Relaxed structures from a DFT study of MoO(HCl)(NH)Cl adsorbed on Mo/N-terminated β-Mo2N(001)

They can include metastable forms and reference structures, such as a clean host or a free molecule. Learned potentials proposed many of the starting structures, and made any amorphous part.

A slab (Cl2H2Mo73N37O), relaxed in rev-vdW-DF2 with the first 72 atoms held:
115
Lattice="12.0037 0 0 -3.0009 9.0027 0 0 0 27.5" pbc="T T F"
Mo 1.511 1.5 6
Mo 7.512 1.5 6
Mo -1.49 4.501 6
Mo 4.511 4.501 6
Mo 1.51 7.502 6
Mo 7.512 7.502 6
N 0.01 0 6.094
N 6.012 0 6.094
N 3.011 3.001 6.094
N 9.013 3.001 6.094
N 0.01 6.002 6.094
N 6.012 6.002 6.094
Mo 4.511 1.5 6.189
Mo 10.513 1.5 6.189
Mo 1.511 4.501 6.189
Mo 7.512 4.501 6.189
Mo -1.49 7.502 6.189
Mo 4.511 7.502 6.189
Mo 3.011 0 7.997
Mo 9.013 0 7.997
Mo 0.01 3.001 7.997
Mo 6.012 3.001 7.997
Mo 3.011 6.002 7.997
Mo 9.013 6.002 7.997
N 1.511 1.5 8.091
N 7.512 1.5 8.091
N -1.49 4.501 8.091
N 4.511 4.501 8.091
N 1.51 7.502 8.091
N 7.512 7.502 8.091
Mo 0.01 0 8.185
Mo 6.012 0 8.185
Mo 3.011 3.001 8.185
Mo 9.013 3.001 8.185
Mo 0.01 6.002 8.185
Mo 6.012 6.002 8.185
Mo 4.511 1.5 9.993
Mo 10.513 1.5 9.993
Mo 1.511 4.501 9.993
Mo 7.512 4.501 9.993
Mo -1.49 7.502 9.993
Mo 4.511 7.502 9.993
N 3.011 0 10.088
N 9.013 0 10.088
N 0.01 3.001 10.088
N 6.012 3.001 10.088
N 3.011 6.002 10.088
N 9.013 6.002 10.088
Mo 1.511 1.5 10.182
Mo 7.512 1.5 10.182
Mo -1.49 4.501 10.182
Mo 4.511 4.501 10.182
Mo 1.51 7.502 10.182
Mo 7.512 7.502 10.182
Mo 0.01 0 11.99
Mo 6.012 0 11.99
Mo 3.011 3.001 11.99
Mo 9.013 3.001 11.99
Mo 0.01 6.002 11.99
Mo 6.012 6.002 11.99
N 4.511 1.5 12.084
N 10.513 1.5 12.084
N 1.511 4.501 12.084
N 7.512 4.501 12.084
N -1.49 7.502 12.084
N 4.511 7.502 12.084
Mo 3.011 0 12.178
Mo 9.013 0 12.178
Mo 0.01 3.001 12.178
Mo 6.012 3.001 12.178
Mo 3.011 6.002 12.178
Mo 9.013 6.002 12.178
N 3.01 2.999 14.04
N 6.027 5.99 14.041
N 0.007 0.003 14.053
Mo 7.508 1.479 14.139
N 9.019 3.002 14.052
Mo 4.502 4.488 14.1
N 0.005 6.022 14.052
N 3.02 9 14.056
Mo 1.533 1.509 14.154
Mo -1.49 4.503 14.157
Mo 7.557 4.532 14.243
Mo 1.504 7.543 14.173
Mo 4.513 7.487 14.248
Mo 7.518 7.497 14.153
Mo 4.489 1.493 14.255
Mo 10.508 1.495 14.258
Mo 1.511 4.511 14.251
Mo -1.515 7.482 14.254
Mo 9.032 0.001 15.971
Mo 0.007 2.996 15.973
Mo 9.048 3.01 16.044
Mo 0.008 5.944 16.039
Mo 3.015 6.003 15.954
Mo 6.029 6.04 16.031
Mo 9.023 6 15.971
Mo 8.974 8.981 16.044
Mo 3.034 0.029 16.069
Mo 5.952 0.036 16.125
Mo 6.01 2.986 16.071
N 7.588 1.471 16.245
Mo 3.036 2.938 16.19
N 4.507 4.569 16.203
N 1.447 1.488 16.264
N 1.491 7.451 16.279
N -1.496 4.499 16.357
N 7.527 7.483 16.354
Mo 4.645 1.774 18.101
O 6.009 2.964 18.094
N 3.123 2.897 18.198
Cl 3.095 8.769 18.68
Cl -0.097 8.673 18.78
H 1.191 8.227 18.869
H 2.873 3.545 18.953

A slab (Cl2H2Mo73N37O), relaxed in rev-vdW-DF2 with the first 72 atoms held:
115
Lattice="12.0037 0 0 -3.0009 9.0027 0 0 0 27.5" pbc="T T F"
Mo 1.511 1.5 6
Mo 7.512 1.5 6
Mo -1.49 4.501 6
Mo 4.511 4.501 6
Mo 1.51 7.502 6
Mo 7.512 7.502 6
N 0.01 0 6.094
N 6.012 0 6.094
N 3.011 3.001 6.094
N 9.013 3.001 6.094
N 0.01 6.002 6.094
N 6.012 6.002 6.094
Mo 4.511 1.5 6.189
Mo 10.513 1.5 6.189
Mo 1.511 4.501 6.189
Mo 7.512 4.501 6.189
Mo -1.49 7.502 6.189
Mo 4.511 7.502 6.189
Mo 3.011 0 7.997
Mo 9.013 0 7.997
Mo 0.01 3.001 7.997
Mo 6.012 3.001 7.997
Mo 3.011 6.002 7.997
Mo 9.013 6.002 7.997
N 1.511 1.5 8.091
N 7.512 1.5 8.091
N -1.49 4.501 8.091
N 4.511 4.501 8.091
N 1.51 7.502 8.091
N 7.512 7.502 8.091
Mo 0.01 0 8.185
Mo 6.012 0 8.185
Mo 3.011 3.001 8.185
Mo 9.013 3.001 8.185
Mo 0.01 6.002 8.185
Mo 6.012 6.002 8.185
Mo 4.511 1.5 9.993
Mo 10.513 1.5 9.993
Mo 1.511 4.501 9.993
Mo 7.512 4.501 9.993
Mo -1.49 7.502 9.993
Mo 4.511 7.502 9.993
N 3.011 0 10.088
N 9.013 0 10.088
N 0.01 3.001 10.088
N 6.012 3.001 10.088
N 3.011 6.002 10.088
N 9.013 6.002 10.088
Mo 1.511 1.5 10.182
Mo 7.512 1.5 10.182
Mo -1.49 4.501 10.182
Mo 4.511 4.501 10.182
Mo 1.51 7.502 10.182
Mo 7.512 7.502 10.182
Mo 0.01 0 11.99
Mo 6.012 0 11.99
Mo 3.011 3.001 11.99
Mo 9.013 3.001 11.99
Mo 0.01 6.002 11.99
Mo 6.012 6.002 11.99
N 4.511 1.5 12.084
N 10.513 1.5 12.084
N 1.511 4.501 12.084
N 7.512 4.501 12.084
N -1.49 7.502 12.084
N 4.511 7.502 12.084
Mo 3.011 0 12.178
Mo 9.013 0 12.178
Mo 0.01 3.001 12.178
Mo 6.012 3.001 12.178
Mo 3.011 6.002 12.178
Mo 9.013 6.002 12.178
N 6.004 0.004 14.043
Mo 7.512 1.517 14.05
N 9.014 2.999 14.024
N 6.012 6.004 14.036
N -2.982 8.993 14.05
N 3.01 3.006 14.06
Mo 10.511 4.466 14.124
N 0.011 6.004 14.059
Mo 7.498 7.495 14.099
Mo 1.516 1.484 14.164
Mo 4.542 4.523 14.168
Mo 1.526 7.525 14.181
Mo -1.424 7.567 14.234
Mo 4.479 1.494 14.251
Mo 10.496 1.498 14.253
Mo 1.515 4.507 14.263
Mo 7.505 4.49 14.259
Mo 4.498 7.526 14.266
Mo 6.021 8.991 15.944
Mo 0.002 0.059 16.043
Mo 5.984 2.947 16.028
Mo 0.004 2.994 15.971
Mo 2.967 3.026 16.05
Mo 0.034 6.016 16.049
Mo 2.987 5.996 15.983
Mo -0.024 8.987 15.975
Mo 5.938 0.063 16.087
N 7.566 1.483 16.108
Mo 6.023 5.921 16.137
Mo 8.951 5.943 16.1
Mo 9.035 3.061 16.159
N 7.515 7.555 16.226
N -1.388 4.521 16.266
N 4.459 4.496 16.287
N 1.503 7.518 16.344
N 1.524 1.504 16.351
Mo 7.864 4.923 18.029
Cl 5.412 1.495 18.114
N 8.688 3.239 18.164
O 6.058 5.898 18.23
H 6.129 6.711 18.767
H 8.541 2.49 18.851
Cl 8.53 6.26 19.822

A slab (Cl2H2Mo73N37O), relaxed in rev-vdW-DF2 with the first 72 atoms held:
115
Lattice="12.0037 0 0 -3.0009 9.0027 0 0 0 27.5" pbc="T T F"
Mo 1.511 1.5 6
Mo 7.512 1.5 6
Mo -1.49 4.501 6
Mo 4.511 4.501 6
Mo 1.51 7.502 6
Mo 7.512 7.502 6
N 0.01 0 6.094
N 6.012 0 6.094
N 3.011 3.001 6.094
N 9.013 3.001 6.094
N 0.01 6.002 6.094
N 6.012 6.002 6.094
Mo 4.511 1.5 6.189
Mo 10.513 1.5 6.189
Mo 1.511 4.501 6.189
Mo 7.512 4.501 6.189
Mo -1.49 7.502 6.189
Mo 4.511 7.502 6.189
Mo 3.011 0 7.997
Mo 9.013 0 7.997
Mo 0.01 3.001 7.997
Mo 6.012 3.001 7.997
Mo 3.011 6.002 7.997
Mo 9.013 6.002 7.997
N 1.511 1.5 8.091
N 7.512 1.5 8.091
N -1.49 4.501 8.091
N 4.511 4.501 8.091
N 1.51 7.502 8.091
N 7.512 7.502 8.091
Mo 0.01 0 8.185
Mo 6.012 0 8.185
Mo 3.011 3.001 8.185
Mo 9.013 3.001 8.185
Mo 0.01 6.002 8.185
Mo 6.012 6.002 8.185
Mo 4.511 1.5 9.993
Mo 10.513 1.5 9.993
Mo 1.511 4.501 9.993
Mo 7.512 4.501 9.993
Mo -1.49 7.502 9.993
Mo 4.511 7.502 9.993
N 3.011 0 10.088
N 9.013 0 10.088
N 0.01 3.001 10.088
N 6.012 3.001 10.088
N 3.011 6.002 10.088
N 9.013 6.002 10.088
Mo 1.511 1.5 10.182
Mo 7.512 1.5 10.182
Mo -1.49 4.501 10.182
Mo 4.511 4.501 10.182
Mo 1.51 7.502 10.182
Mo 7.512 7.502 10.182
Mo 0.01 0 11.99
Mo 6.012 0 11.99
Mo 3.011 3.001 11.99
Mo 9.013 3.001 11.99
Mo 0.01 6.002 11.99
Mo 6.012 6.002 11.99
N 4.511 1.5 12.084
N 10.513 1.5 12.084
N 1.511 4.501 12.084
N 7.512 4.501 12.084
N -1.49 7.502 12.084
N 4.511 7.502 12.084
Mo 3.011 0 12.178
Mo 9.013 0 12.178
Mo 0.01 3.001 12.178
Mo 6.012 3.001 12.178
Mo 3.011 6.002 12.178
Mo 9.013 6.002 12.178
N 6.006 0.012 14.046
N 9.025 2.991 14.045
N 6.014 6 14.037
Mo 7.494 1.499 14.115
N 2.997 3.016 14.051
N 0.015 6.005 14.054
Mo 7.511 7.476 14.132
N -2.99 8.998 14.053
Mo 1.504 1.499 14.159
Mo 10.554 1.533 14.247
Mo -1.476 4.489 14.15
Mo 4.516 4.531 14.153
Mo 1.536 7.511 14.154
Mo 4.505 7.493 14.243
Mo 4.506 1.523 14.252
Mo 1.483 4.484 14.255
Mo 7.504 4.48 14.25
Mo -1.489 7.502 14.259
Mo 0.036 0.017 16.049
Mo 0.006 2.992 15.973
Mo 2.996 2.969 16.04
Mo 6.013 3.004 15.963
Mo 9.024 3.046 16.036
Mo -0.035 5.99 16.048
Mo 9.033 5.997 15.967
Mo -0.007 8.995 15.973
Mo 3.022 6.018 16.085
Mo 5.945 6.054 16.13
Mo 3.053 8.945 16.12
Mo 5.993 8.988 16.102
N 7.504 1.56 16.218
N 1.44 7.509 16.248
N 7.587 7.46 16.244
N 4.508 4.448 16.258
N 1.502 1.508 16.358
N -1.474 4.483 16.356
Mo 4.583 7.582 18.084
N 5.9 8.911 18.122
O 5.942 6.031 18.232
Cl 5.813 0.199 18.581
Cl 2.881 5.859 18.566
H 6.793 6.336 18.6
H 9.285 0.531 18.842

A slab (Cl2H2Mo73N37O), relaxed in rev-vdW-DF2 with the first 72 atoms held:
115
Lattice="12.0037 0 0 -3.0009 9.0027 0 0 0 27.5" pbc="T T F"
Mo 1.511 1.5 6
Mo 7.512 1.5 6
Mo -1.49 4.501 6
Mo 4.511 4.501 6
Mo 1.51 7.502 6
Mo 7.512 7.502 6
N 0.01 0 6.094
N 6.012 0 6.094
N 3.011 3.001 6.094
N 9.013 3.001 6.094
N 0.01 6.002 6.094
N 6.012 6.002 6.094
Mo 4.511 1.5 6.189
Mo 10.513 1.5 6.189
Mo 1.511 4.501 6.189
Mo 7.512 4.501 6.189
Mo -1.49 7.502 6.189
Mo 4.511 7.502 6.189
Mo 3.011 0 7.997
Mo 9.013 0 7.997
Mo 0.01 3.001 7.997
Mo 6.012 3.001 7.997
Mo 3.011 6.002 7.997
Mo 9.013 6.002 7.997
N 1.511 1.5 8.091
N 7.512 1.5 8.091
N -1.49 4.501 8.091
N 4.511 4.501 8.091
N 1.51 7.502 8.091
N 7.512 7.502 8.091
Mo 0.01 0 8.185
Mo 6.012 0 8.185
Mo 3.011 3.001 8.185
Mo 9.013 3.001 8.185
Mo 0.01 6.002 8.185
Mo 6.012 6.002 8.185
Mo 4.511 1.5 9.993
Mo 10.513 1.5 9.993
Mo 1.511 4.501 9.993
Mo 7.512 4.501 9.993
Mo -1.49 7.502 9.993
Mo 4.511 7.502 9.993
N 3.011 0 10.088
N 9.013 0 10.088
N 0.01 3.001 10.088
N 6.012 3.001 10.088
N 3.011 6.002 10.088
N 9.013 6.002 10.088
Mo 1.511 1.5 10.182
Mo 7.512 1.5 10.182
Mo -1.49 4.501 10.182
Mo 4.511 4.501 10.182
Mo 1.51 7.502 10.182
Mo 7.512 7.502 10.182
Mo 0.01 0 11.99
Mo 6.012 0 11.99
Mo 3.011 3.001 11.99
Mo 9.013 3.001 11.99
Mo 0.01 6.002 11.99
Mo 6.012 6.002 11.99
N 4.511 1.5 12.084
N 10.513 1.5 12.084
N 1.511 4.501 12.084
N 7.512 4.501 12.084
N -1.49 7.502 12.084
N 4.511 7.502 12.084
Mo 3.011 0 12.178
Mo 9.013 0 12.178
Mo 0.01 3.001 12.178
Mo 6.012 3.001 12.178
Mo 3.011 6.002 12.178
Mo 9.013 6.002 12.178
N 6.013 0 14.043
N -0.007 6.015 14.041
N 0.003 0 14.05
Mo 1.507 1.531 14.119
N 3.002 3.006 14.057
N 9.012 2.997 14.054
N 6.017 5.984 14.051
Mo 1.526 7.513 14.112
Mo 7.485 1.493 14.169
Mo -1.5 4.507 14.151
Mo 1.508 4.521 14.246
Mo 4.514 4.464 14.169
Mo -1.536 7.467 14.239
Mo 7.511 7.503 14.156
Mo 4.545 1.518 14.256
Mo 10.52 1.507 14.258
Mo 7.532 4.516 14.259
Mo 4.511 7.493 14.254
Mo 9.021 0.007 15.974
Mo -0.007 3.004 15.971
Mo 9.061 3.018 16.045
Mo -0.002 5.957 16.03
Mo 3.009 5.998 15.957
Mo 9.008 6.009 15.972
Mo 6.015 6.059 16.037
Mo 8.988 8.987 16.043
Mo 3.003 0.007 16.076
Mo 3.081 2.963 16.131
Mo 5.994 2.975 16.053
Mo 5.976 0.067 16.181
N 1.435 1.54 16.224
N 1.525 7.432 16.216
N 7.578 1.511 16.279
N 4.539 4.547 16.279
N -1.506 4.523 16.356
N 7.518 7.505 16.357
Mo 4.407 1.223 18.096
N 0.01 8.99 18.095
O 5.906 0.166 18.197
Cl 2.978 3.228 18.684
Cl 6.177 3.33 18.78
H -0.179 8.248 18.779
H 4.893 3.773 18.883

A slab (Cl2H2Mo73N37O), relaxed in rev-vdW-DF2 with the first 72 atoms held:
115
Lattice="12.0037 0 0 -3.0009 9.0027 0 0 0 27.5" pbc="T T F"
Mo 1.511 1.5 6
Mo 7.512 1.5 6
Mo -1.49 4.501 6
Mo 4.511 4.501 6
Mo 1.51 7.502 6
Mo 7.512 7.502 6
N 0.01 0 6.094
N 6.012 0 6.094
N 3.011 3.001 6.094
N 9.013 3.001 6.094
N 0.01 6.002 6.094
N 6.012 6.002 6.094
Mo 4.511 1.5 6.189
Mo 10.513 1.5 6.189
Mo 1.511 4.501 6.189
Mo 7.512 4.501 6.189
Mo -1.49 7.502 6.189
Mo 4.511 7.502 6.189
Mo 3.011 0 7.997
Mo 9.013 0 7.997
Mo 0.01 3.001 7.997
Mo 6.012 3.001 7.997
Mo 3.011 6.002 7.997
Mo 9.013 6.002 7.997
N 1.511 1.5 8.091
N 7.512 1.5 8.091
N -1.49 4.501 8.091
N 4.511 4.501 8.091
N 1.51 7.502 8.091
N 7.512 7.502 8.091
Mo 0.01 0 8.185
Mo 6.012 0 8.185
Mo 3.011 3.001 8.185
Mo 9.013 3.001 8.185
Mo 0.01 6.002 8.185
Mo 6.012 6.002 8.185
Mo 4.511 1.5 9.993
Mo 10.513 1.5 9.993
Mo 1.511 4.501 9.993
Mo 7.512 4.501 9.993
Mo -1.49 7.502 9.993
Mo 4.511 7.502 9.993
N 3.011 0 10.088
N 9.013 0 10.088
N 0.01 3.001 10.088
N 6.012 3.001 10.088
N 3.011 6.002 10.088
N 9.013 6.002 10.088
Mo 1.511 1.5 10.182
Mo 7.512 1.5 10.182
Mo -1.49 4.501 10.182
Mo 4.511 4.501 10.182
Mo 1.51 7.502 10.182
Mo 7.512 7.502 10.182
Mo 0.01 0 11.99
Mo 6.012 0 11.99
Mo 3.011 3.001 11.99
Mo 9.013 3.001 11.99
Mo 0.01 6.002 11.99
Mo 6.012 6.002 11.99
N 4.511 1.5 12.084
N 10.513 1.5 12.084
N 1.511 4.501 12.084
N 7.512 4.501 12.084
N -1.49 7.502 12.084
N 4.511 7.502 12.084
Mo 3.011 0 12.178
Mo 9.013 0 12.178
Mo 0.01 3.001 12.178
Mo 6.012 3.001 12.178
Mo 3.011 6.002 12.178
Mo 9.013 6.002 12.178
N 3.019 2.991 14.047
N 8.996 3.006 14.045
N 0.012 5.995 14.041
N 6.003 5.996 14.042
N -2.993 9 14.041
Mo 1.505 1.48 14.125
Mo -1.476 4.512 14.121
Mo 7.519 7.51 14.101
N 3.008 8.993 14.059
Mo 4.553 1.529 14.21
Mo 7.499 1.507 14.158
Mo 1.513 4.491 14.247
Mo 4.516 4.495 14.156
Mo 7.482 4.475 14.247
Mo 1.488 7.487 14.16
Mo 10.529 1.522 14.252
Mo -1.5 7.508 14.257
Mo 4.5 7.489 14.258
Mo 0.011 2.996 15.962
Mo 3.058 3.019 16.038
Mo 6.014 2.997 15.991
Mo 9.019 2.967 16.032
Mo 3.021 6.002 15.981
Mo 5.985 5.989 16.036
Mo 5.995 8.992 15.962
Mo 6.043 0.038 16.053
Mo -0.037 6.048 16.119
Mo 9.039 6.022 16.099
Mo -0.009 8.978 16.147
N 1.516 1.556 16.23
N -1.482 4.444 16.225
N 7.441 7.517 16.208
Mo -2.937 8.963 16.195
H 4.48 1.436 16.291
N 1.58 7.483 16.252
N 7.529 1.519 16.355
N 4.532 4.507 16.351
O 9.116 6.067 18.088
Mo -1.667 7.448 18.091
N -2.9 8.903 18.167
Cl 3.153 0.083 18.627
Cl 0.164 5.783 18.567
H 11.624 0.325 18.966
